Relaxed structures from a DFT study of one V atom on free-standing monolayer 1H-MoSe2 with two Se vacancies, one in each face and as close as they can be

They can include metastable forms and reference structures, such as a clean host or a free molecule. Learned potentials proposed many of the starting structures, and made any amorphous part.

A slab (Mo27Se52V, net moment 3 μB), relaxed in r2SCAN+rVV10:
80
Lattice="14.8664 8.5831 0 -14.8664 8.5831 0 0 0 17" pbc="T T F"
Se -1.615 2.824 6.786
Se 1.583 2.809 6.788
Se -4.955 2.87 6.811
Se 4.922 2.869 6.814
Se -6.621 5.74 6.819
Se -3.309 5.72 6.815
Se -0.013 5.725 6.817
Se 3.276 5.713 6.819
Se 6.588 5.739 6.818
Se 9.903 5.745 6.81
Se -9.939 5.75 6.817
Se -11.666 8.59 6.787
Se -8.304 8.604 6.818
Se -4.972 8.603 6.824
Se -1.667 8.603 6.818
Se 1.637 8.603 6.819
Se 4.941 8.6 6.824
Se 8.271 8.605 6.818
Se 11.624 8.583 6.774
Se -6.626 11.46 6.817
Se -3.303 11.484 6.818
Se -0.016 11.481 6.811
Se 3.276 11.481 6.815
Se 6.594 11.461 6.818
Se -1.644 14.399 6.775
Se 1.615 14.396 6.786
Mo 1.49 0.887 8.442
Mo 13.33 9.467 8.42
Mo -0.026 15.434 8.421
Mo -6.614 3.828 8.472
Mo -3.293 3.796 8.46
Mo -0.011 3.792 8.46
Mo 3.259 3.789 8.466
Mo 6.582 3.827 8.473
Mo -11.611 6.718 8.46
Mo -8.284 6.696 8.472
Mo -4.962 6.684 8.475
Mo -1.664 6.684 8.471
Mo 1.634 6.685 8.472
Mo 4.931 6.681 8.475
Mo 8.253 6.694 8.469
Mo 11.574 6.709 8.455
Mo 9.95 9.55 8.461
Mo -9.979 9.551 8.466
Mo -6.638 9.553 8.475
Mo -3.314 9.568 8.475
Mo -0.015 9.565 8.472
Mo 3.284 9.567 8.475
Mo 6.606 9.553 8.475
Mo -4.966 12.424 8.469
Mo 4.934 12.424 8.471
Mo -1.645 12.466 8.461
Mo 1.618 12.457 8.46
Se -1.613 2.766 10.109
Se 1.579 2.764 10.126
Se -4.949 2.866 10.118
Se 4.919 2.867 10.121
Se -6.623 5.739 10.128
Se -3.305 5.709 10.124
Se -0.015 5.715 10.119
Se 3.274 5.707 10.125
Se 6.593 5.739 10.128
Se -9.948 5.754 10.119
Se 9.914 5.751 10.118
Se -11.707 8.609 10.126
Se -8.311 8.605 10.125
Se -4.971 8.603 10.126
Se -1.666 8.601 10.128
Se 1.635 8.602 10.128
Se 4.941 8.6 10.126
Se 8.282 8.605 10.121
Se 11.683 8.599 10.119
Se -6.624 11.464 10.128
Se -3.297 11.494 10.122
Se -0.016 11.488 10.118
Se 3.268 11.49 10.124
Se 6.593 11.464 10.128
Se -1.601 14.442 10.12
Se 1.566 14.427 10.109
V 14.797 8.572 10.226

A slab (Mo27Se52V, net moment 1 μB), relaxed in r2SCAN+rVV10:
80
Lattice="14.8664 8.5831 0 -14.8664 8.5831 0 0 0 17" pbc="T T F"
Se -11.55 8.546 6.781
Se 11.547 8.546 6.781
Se -1.618 2.808 6.854
Se 1.615 2.808 6.854
Se -4.948 2.876 6.863
Se 4.946 2.876 6.863
Se -9.914 5.737 6.876
Se -6.593 5.741 6.87
Se -3.286 5.713 6.886
Se -0.001 5.708 6.901
Se 3.284 5.713 6.886
Se 6.591 5.741 6.87
Se 9.912 5.737 6.876
Se -8.243 8.596 6.86
Se -4.93 8.604 6.885
Se -1.641 8.604 6.898
Se 1.639 8.604 6.898
Se 4.927 8.604 6.885
Se 8.241 8.596 6.86
Se -6.598 11.462 6.872
Se -3.27 11.501 6.894
Se -0.001 11.509 6.903
Se 3.268 11.501 6.894
Se 6.596 11.462 6.872
Se -1.593 14.459 6.903
Se 1.591 14.459 6.903
Mo -6.606 3.829 8.524
Mo -3.284 3.784 8.528
Mo -0.001 3.765 8.536
Mo 3.281 3.784 8.528
Mo 6.603 3.829 8.524
Mo -11.56 6.725 8.527
Mo -8.251 6.693 8.523
Mo -4.939 6.683 8.537
Mo -1.647 6.675 8.55
Mo 1.644 6.675 8.55
Mo 4.937 6.683 8.537
Mo 8.249 6.693 8.523
Mo 11.558 6.725 8.527
Mo -13.194 9.451 8.476
Mo -9.915 9.545 8.499
Mo 9.912 9.545 8.499
Mo 13.191 9.451 8.476
Mo -6.6 9.553 8.528
Mo -3.288 9.574 8.547
Mo 3.285 9.574 8.547
Mo 6.598 9.553 8.528
Mo -4.952 12.423 8.536
Mo 4.949 12.423 8.536
Mo -0.001 9.575 8.555
Mo -1.631 12.491 8.551
Mo 1.628 12.491 8.551
Mo -0.001 15.524 8.603
V -0.001 0.388 10.091
Se -1.61 2.744 10.204
Se 1.608 2.744 10.204
Se -9.908 5.749 10.183
Se -6.603 5.736 10.185
Se -3.295 5.699 10.193
Se -0.001 5.694 10.195
Se 3.293 5.699 10.193
Se 6.6 5.736 10.185
Se 9.905 5.749 10.183
Se -11.583 8.606 10.18
Se -8.264 8.603 10.174
Se -4.946 8.602 10.189
Se -1.649 8.601 10.204
Se 1.646 8.601 10.204
Se 4.943 8.602 10.189
Se 8.261 8.603 10.174
Se 11.58 8.606 10.181
Se -9.912 11.441 10.169
Se 9.909 11.442 10.169
Se -6.608 11.461 10.185
Se -3.285 11.501 10.197
Se -0.001 11.509 10.203
Se 3.282 11.501 10.197
Se 6.606 11.461 10.185
Se -1.613 14.458 10.219
Se 1.61 14.458 10.219

A slab (Mo27Se52V, net moment 3 μB), relaxed in r2SCAN+rVV10:
80
Lattice="14.8664 8.5831 0 -14.8664 8.5831 0 0 0 17" pbc="T T F"
Se -1.613 2.9 6.781
Se 1.705 14.32 6.781
Se 1.563 2.742 6.903
Se 4.914 2.838 6.903
Se -9.91 5.725 6.876
Se -6.614 5.731 6.873
Se -3.309 5.739 6.86
Se 0.003 5.722 6.876
Se 3.286 5.673 6.894
Se 6.61 5.711 6.898
Se 9.937 5.738 6.901
Se -11.711 8.567 6.903
Se -8.311 8.594 6.894
Se -4.973 8.605 6.885
Se -1.661 8.596 6.871
Se 1.655 8.574 6.873
Se 4.965 8.558 6.885
Se 8.29 8.58 6.886
Se 11.64 8.587 6.854
Se 3.315 11.432 6.86
Se 6.613 11.431 6.871
Se 9.916 11.438 6.863
Se -6.617 11.453 6.898
Se -3.291 11.474 6.886
Se -0.003 11.453 6.863
Se -1.61 14.372 6.854
Mo -1.574 1.024 8.475
Mo -6.604 3.814 8.524
Mo -3.295 3.817 8.499
Mo -0.031 3.802 8.527
Mo -8.269 6.676 8.536
Mo -4.959 6.684 8.528
Mo -1.657 6.684 8.524
Mo 1.647 6.668 8.536
Mo 4.946 6.651 8.546
Mo 8.277 6.679 8.55
Mo 11.619 6.709 8.536
Mo -6.634 9.542 8.546
Mo 0 9.541 8.524
Mo 3.308 9.531 8.528
Mo 6.624 9.527 8.537
Mo 9.962 9.543 8.528
Mo -3.304 9.557 8.537
Mo -4.944 12.413 8.55
Mo -1.621 12.441 8.528
Mo 1.658 12.405 8.499
Mo 4.959 12.391 8.524
Mo 3.277 15.24 8.527
Mo 0.1 15.293 8.475
Mo 1.438 0.83 8.602
Mo 3.248 3.758 8.551
Mo 6.588 3.804 8.555
Mo -9.989 9.518 8.551
V 14.547 8.399 10.092
Se -1.648 2.842 10.18
Se 1.554 2.758 10.219
Se 4.914 2.838 10.203
Se -4.939 2.871 10.169
Se -6.608 5.723 10.185
Se -3.304 5.718 10.174
Se -0.012 5.721 10.183
Se 3.279 5.685 10.197
Se 6.608 5.718 10.204
Se 9.949 5.745 10.195
Se -11.701 8.55 10.219
Se -8.304 8.581 10.197
Se -4.963 8.592 10.189
Se -1.652 8.591 10.185
Se 1.651 8.583 10.185
Se 4.958 8.573 10.189
Se 8.298 8.595 10.193
Se 11.7 8.613 10.203
Se -6.611 11.448 10.204
Se 3.299 11.447 10.174
Se 6.613 11.441 10.185
Se -3.274 11.473 10.193
Se 0.017 11.454 10.169
Se 1.637 14.32 10.18
Se 4.948 14.297 10.183
Se -1.557 14.411 10.203

A slab (Mo27Se52V, net moment 3 μB), relaxed in r2SCAN+rVV10:
80
Lattice="14.8664 8.5831 0 -14.8664 8.5831 0 0 0 17" pbc="T T F"
Se -1.661 3.117 6.676
Se 1.759 14.203 6.74
Se -6.622 5.726 6.841
Se 3.289 5.679 6.844
Se 6.616 5.702 6.848
Se -3.339 5.823 6.832
Se 0.011 5.788 6.848
Se 4.995 8.542 6.844
Se -8.335 8.577 6.845
Se -5.003 8.617 6.84
Se -1.66 8.616 6.84
Se 1.679 8.583 6.837
Se -6.642 11.438 6.843
Se -3.313 11.44 6.835
Se 0.026 11.42 6.85
Se 3.359 11.388 6.832
Se 6.636 11.417 6.841
Se -4.948 14.281 6.827
Se -1.583 14.271 6.825
Se 4.962 14.284 6.85
Se 1.531 2.744 6.875
Se 4.891 2.825 6.853
Se -4.93 2.881 6.851
Se -11.758 8.546 6.868
Se 8.332 8.58 6.851
Se 11.747 8.597 6.863
Mo 1.408 0.831 8.5
Mo -1.752 1.508 8.5
Mo -6.597 3.811 8.5
Mo 3.231 3.766 8.5
Mo -3.32 3.939 8.5
Mo -0.064 3.876 8.5
Mo 4.958 6.636 8.5
Mo -8.273 6.67 8.5
Mo -4.992 6.723 8.5
Mo -1.667 6.729 8.5
Mo 1.672 6.694 8.5
Mo 8.295 6.661 8.5
V 13.872 8.151 8.5
Mo -10.014 9.497 8.5
Mo -6.668 9.54 8.5
Mo 0.018 9.526 8.5
Mo 3.345 9.503 8.5
Mo 6.652 9.508 8.5
Mo 9.994 9.547 8.5
Mo -3.33 9.552 8.5
Mo 1.726 12.338 8.5
Mo -8.295 12.375 8.5
Mo -4.967 12.387 8.5
Mo -1.648 12.357 8.5
Mo 4.983 12.361 8.5
Mo 0.204 14.954 8.5
Mo -3.303 15.185 8.5
Mo 3.267 15.196 8.5
Se 1.531 2.745 10.125
Se 4.891 2.825 10.147
Se -4.93 2.881 10.149
Se -11.757 8.546 10.133
Se 8.332 8.58 10.149
Se 11.747 8.597 10.137
Se -6.622 5.726 10.159
Se 3.289 5.679 10.156
Se 6.616 5.702 10.152
Se -3.339 5.823 10.168
Se 0.011 5.788 10.152
Se 4.995 8.542 10.156
Se -8.335 8.577 10.155
Se -5.003 8.617 10.16
Se -1.661 8.616 10.16
Se 1.679 8.583 10.163
Se -6.642 11.438 10.157
Se -3.313 11.44 10.165
Se 0.026 11.42 10.151
Se 3.359 11.388 10.168
Se 6.636 11.417 10.159
Se -4.948 14.281 10.173
Se -1.583 14.271 10.175
Se 4.962 14.284 10.151
Se -1.66 3.117 10.324
Se 1.759 14.203 10.26

A slab (Mo27Se52V, net moment 3 μB), relaxed in r2SCAN+rVV10:
80
Lattice="14.8664 8.5831 0 -14.8664 8.5831 0 0 0 17" pbc="T T F"
Se 1.834 13.989 6.693
Se -1.624 2.931 6.813
Se 1.529 2.961 6.762
Se 4.95 14.263 6.843
Se -1.514 14.351 6.807
Se -4.927 2.854 6.864
Se -6.642 5.725 6.87
Se -3.341 5.748 6.864
Se 3.303 5.707 6.87
Se 6.643 5.681 6.874
Se -0.036 5.813 6.851
Se -12.104 8.505 6.87
Se 5.021 8.524 6.864
Se -8.434 8.59 6.891
Se -5.023 8.604 6.872
Se -1.699 8.606 6.859
Se 1.66 8.566 6.865
Se 8.359 8.567 6.87
Se 11.815 8.652 6.893
Se 3.384 11.32 6.853
Se -10.016 11.37 6.886
Se -6.628 11.443 6.874
Se -0.002 11.397 6.856
Se 6.65 11.404 6.861
Se -3.294 11.471 6.869
Se -4.845 14.345 6.887
Mo 0.443 15.892 7.515
Mo -1.349 1.185 8.518
Mo 1.202 1.277 8.497
Mo -3.306 3.84 8.521
Mo 3.228 3.794 8.519
Mo -0.044 3.933 8.519
Mo 4.985 6.632 8.523
Mo -8.329 6.664 8.517
Mo -4.996 6.694 8.522
Mo -1.693 6.719 8.523
Mo 1.643 6.683 8.522
Mo 8.324 6.661 8.523
Mo -10.181 9.466 8.519
Mo -6.7 9.534 8.522
Mo -0.019 9.512 8.522
Mo 3.356 9.46 8.522
Mo 6.673 9.498 8.522
Mo 10.024 9.544 8.521
Mo -3.342 9.56 8.523
Mo 1.705 12.227 8.512
Mo -8.304 12.35 8.522
Mo -4.936 12.417 8.522
Mo -1.6 12.404 8.52
Mo 4.988 12.35 8.516
Mo 8.274 12.384 8.521
Mo 3.232 15.095 8.494
Mo -3.127 15.311 8.517
V 0.428 15.852 9.544
Se -12.118 8.501 10.124
Se -8.438 8.588 10.148
Se 11.816 8.648 10.144
Se -4.927 2.853 10.178
Se -1.621 2.927 10.227
Se -6.647 5.726 10.17
Se -3.342 5.747 10.181
Se 3.301 5.703 10.174
Se 6.643 5.68 10.171
Se -0.035 5.809 10.193
Se 5.02 8.526 10.18
Se -5.024 8.604 10.173
Se -1.698 8.607 10.186
Se 1.66 8.568 10.179
Se 8.36 8.568 10.173
Se 3.378 11.33 10.182
Se -10.018 11.367 10.155
Se -6.629 11.442 10.17
Se 0.004 11.4 10.179
Se 6.646 11.408 10.178
Se -3.292 11.474 10.176
Se -4.839 14.347 10.155
Se 4.931 14.273 10.178
Se -1.493 14.364 10.224
Se 1.526 2.939 10.265
Se 1.815 14.018 10.307

A slab (Mo27Se52V, net moment 3 μB), relaxed in r2SCAN+rVV10:
80
Lattice="14.8664 8.5831 0 -14.8664 8.5831 0 0 0 17" pbc="T T F"
Se -1.594 2.799 6.776
Se 1.655 2.863 6.805
Se 4.935 2.855 6.845
Se -6.622 5.699 6.818
Se -3.299 5.681 6.822
Se 0.003 5.72 6.828
Se 3.308 5.71 6.841
Se 6.609 5.704 6.834
Se 11.683 8.531 6.785
Se -11.697 8.582 6.792
Se -8.309 8.575 6.823
Se -4.974 8.553 6.83
Se -1.663 8.563 6.834
Se 1.651 8.569 6.835
Se 4.965 8.569 6.832
Se 8.299 8.563 6.822
Se -6.62 11.421 6.833
Se -3.311 11.414 6.841
Se 3.277 11.433 6.828
Se 6.605 11.427 6.82
Se 9.939 11.41 6.82
Se -4.948 14.275 6.836
Se -1.634 14.278 6.845
Se 1.568 14.328 6.83
Se 4.913 14.299 6.822
Se -0.021 11.415 6.85
Mo 0.24 16.832 7.047
Mo -1.473 0.905 8.378
Mo 1.573 1.052 8.485
Mo -3.267 3.761 8.474
Mo 0.019 3.795 8.472
Mo 3.294 3.81 8.515
Mo -4.964 6.638 8.477
Mo -8.29 6.659 8.47
Mo -1.66 6.653 8.482
Mo 1.655 6.666 8.493
Mo 4.961 6.665 8.493
Mo 8.269 6.657 8.483
Mo -9.973 9.527 8.484
Mo -6.637 9.508 8.482
Mo -3.323 9.505 8.492
Mo -0.007 9.51 8.498
Mo 3.306 9.526 8.488
Mo 6.63 9.521 8.477
Mo 9.981 9.504 8.467
Mo -8.268 12.378 8.494
Mo -4.963 12.366 8.494
Mo -1.671 12.36 8.518
Mo 1.626 12.386 8.497
Mo 4.937 12.387 8.474
Mo 8.267 12.37 8.471
Mo -3.282 15.222 8.491
Mo 3.243 15.262 8.475
V -0.085 15.078 8.566
Se -1.569 2.763 10.125
Se -6.626 5.695 10.126
Se -3.302 5.67 10.131
Se -0.009 5.704 10.134
Se 6.615 5.709 10.148
Se -4.982 8.541 10.139
Se -11.676 8.579 10.136
Se -8.308 8.564 10.131
Se -1.667 8.551 10.149
Se 4.975 8.579 10.141
Se 8.309 8.574 10.128
Se 11.719 8.561 10.093
Se -6.62 11.411 10.147
Se 3.294 11.435 10.142
Se 6.609 11.432 10.128
Se 9.942 11.405 10.12
Se -4.956 14.287 10.14
Se 4.918 14.302 10.118
Se 1.6 2.888 10.222
Se 3.307 5.723 10.159
Se 1.657 8.569 10.152
Se -9.926 11.42 10.152
Se -3.326 11.401 10.162
Se -0.008 11.417 10.16
Se -1.697 14.277 10.224
Se 1.615 14.315 10.17

A slab (Mo27Se52V, net moment 3 μB), relaxed in r2SCAN+rVV10:
80
Lattice="14.8664 8.5831 0 -14.8664 8.5831 0 0 0 17" pbc="T T F"
Se -1.881 14.127 6.689
Se 4.966 2.888 6.847
Se 1.693 2.971 6.758
Se -3.276 5.628 6.846
Se -9.923 5.734 6.829
Se -6.605 5.674 6.843
Se 6.577 5.736 6.838
Se 9.832 5.677 6.847
Se 3.313 5.784 6.828
Se -4.972 8.494 6.838
Se -1.663 8.534 6.843
Se -11.517 8.643 6.809
Se -8.245 8.558 6.832
Se 1.643 8.597 6.841
Se 4.94 8.632 6.844
Se 8.268 8.577 6.844
Se -3.393 11.324 6.828
Se -6.64 11.402 6.841
Se -0.052 11.425 6.847
Se 6.585 11.452 6.849
Se -1.541 2.673 6.867
Se 0.004 5.702 6.85
Se 11.661 8.509 6.858
Se 9.948 11.39 6.854
Se 3.219 11.517 6.86
Se 1.486 14.514 6.867
Mo 1.867 1.225 8.5
Mo -3.238 3.716 8.501
Mo 0.06 3.78 8.501
Mo 6.601 3.824 8.5
Mo 3.322 3.899 8.5
Mo -4.944 6.595 8.5
Mo -1.652 6.631 8.501
Mo -11.525 6.714 8.5
Mo -8.261 6.654 8.5
Mo 1.656 6.691 8.501
Mo 4.944 6.72 8.501
Mo 8.215 6.667 8.5
Mo 13.357 9.332 8.501
Mo -3.343 9.448 8.5
Mo -6.608 9.484 8.5
Mo -0.018 9.519 8.501
Mo 6.606 9.548 8.5
Mo 9.949 9.483 8.5
Mo -9.858 9.554 8.5
Mo 3.275 9.582 8.501
Mo -5.002 12.335 8.5
Mo -1.77 12.261 8.5
Mo 4.914 12.433 8.5
Mo 8.269 12.36 8.5
Mo 1.534 12.477 8.5
V -0.563 14.755 8.5
Mo -3.357 15.166 8.5
Mo 0.721 16.462 8.498
Se -1.541 2.674 10.134
Se 11.661 8.509 10.143
Se 9.948 11.39 10.147
Se 3.219 11.518 10.141
Se 1.485 14.517 10.133
Se 4.966 2.887 10.154
Se 1.694 2.97 10.242
Se -3.276 5.628 10.155
Se -9.923 5.734 10.171
Se -6.606 5.674 10.158
Se 0.004 5.702 10.151
Se 6.577 5.735 10.163
Se 9.832 5.677 10.154
Se 3.312 5.784 10.173
Se -4.972 8.494 10.163
Se -1.663 8.534 10.158
Se -11.517 8.643 10.19
Se -8.246 8.558 10.168
Se 1.643 8.597 10.16
Se 4.94 8.632 10.157
Se 8.268 8.577 10.157
Se -3.393 11.324 10.173
Se -6.64 11.402 10.16
Se -0.052 11.426 10.154
Se 6.585 11.452 10.151
Se -1.88 14.127 10.311

A slab (Mo27Se52V, net moment 3 μB), relaxed in r2SCAN+rVV10:
80
Lattice="14.8664 8.5831 0 -14.8664 8.5831 0 0 0 17" pbc="T T F"
Se -1.61 2.72 6.796
Se 1.607 2.72 6.796
Se -9.907 5.726 6.817
Se -6.602 5.713 6.816
Se -3.295 5.676 6.807
Se -0.001 5.672 6.806
Se 3.293 5.676 6.807
Se 6.6 5.713 6.816
Se 9.905 5.726 6.817
Se -11.581 8.583 6.82
Se -8.263 8.58 6.826
Se -4.945 8.58 6.812
Se -1.648 8.578 6.796
Se 1.646 8.578 6.796
Se 4.944 8.579 6.811
Se 8.262 8.58 6.826
Se 11.58 8.583 6.82
Se -9.912 11.418 6.832
Se -6.608 11.438 6.815
Se 6.606 11.438 6.815
Se 9.91 11.419 6.832
Se -3.284 11.478 6.803
Se -0.001 11.486 6.797
Se 3.283 11.478 6.803
Se -1.612 14.437 6.78
Se 1.611 14.436 6.78
V 0 0.372 6.909
Mo -0.001 9.553 8.446
Mo -1.63 12.469 8.449
Mo 1.629 12.469 8.449
Mo 0.001 15.503 8.395
Mo -0.001 3.743 8.464
Mo -3.284 3.761 8.473
Mo 3.281 3.761 8.472
Mo -11.559 6.702 8.473
Mo -8.251 6.67 8.477
Mo -4.939 6.66 8.464
Mo -1.646 6.653 8.451
Mo 1.644 6.652 8.451
Mo 4.937 6.659 8.464
Mo 8.249 6.67 8.477
Mo 11.558 6.703 8.473
Mo -13.193 9.426 8.525
Mo 13.191 9.428 8.526
Mo -9.914 9.522 8.502
Mo -6.6 9.53 8.472
Mo 6.598 9.53 8.472
Mo 9.912 9.522 8.502
Mo -3.287 9.551 8.454
Mo 3.285 9.551 8.454
Mo -8.263 12.389 8.477
Mo -4.951 12.4 8.464
Mo 4.95 12.399 8.464
Mo 8.261 12.389 8.477
Se -1.618 2.786 10.146
Se 1.615 2.785 10.146
Se -6.593 5.718 10.13
Se -3.286 5.691 10.115
Se -0.001 5.685 10.099
Se 3.284 5.69 10.114
Se 6.591 5.718 10.13
Se -8.243 8.573 10.141
Se -4.929 8.581 10.116
Se -1.641 8.581 10.103
Se 1.639 8.581 10.103
Se 4.927 8.581 10.116
Se 8.241 8.573 10.141
Se -9.921 11.437 10.138
Se -6.598 11.44 10.128
Se 6.596 11.439 10.128
Se 9.919 11.437 10.138
Se -3.269 11.478 10.106
Se -0.001 11.486 10.097
Se 3.268 11.478 10.107
Se -4.954 14.296 10.124
Se 4.953 14.296 10.124
Se -1.592 14.438 10.095
Se 1.591 14.437 10.096
Se -11.548 8.522 10.22
Se 11.546 8.523 10.22
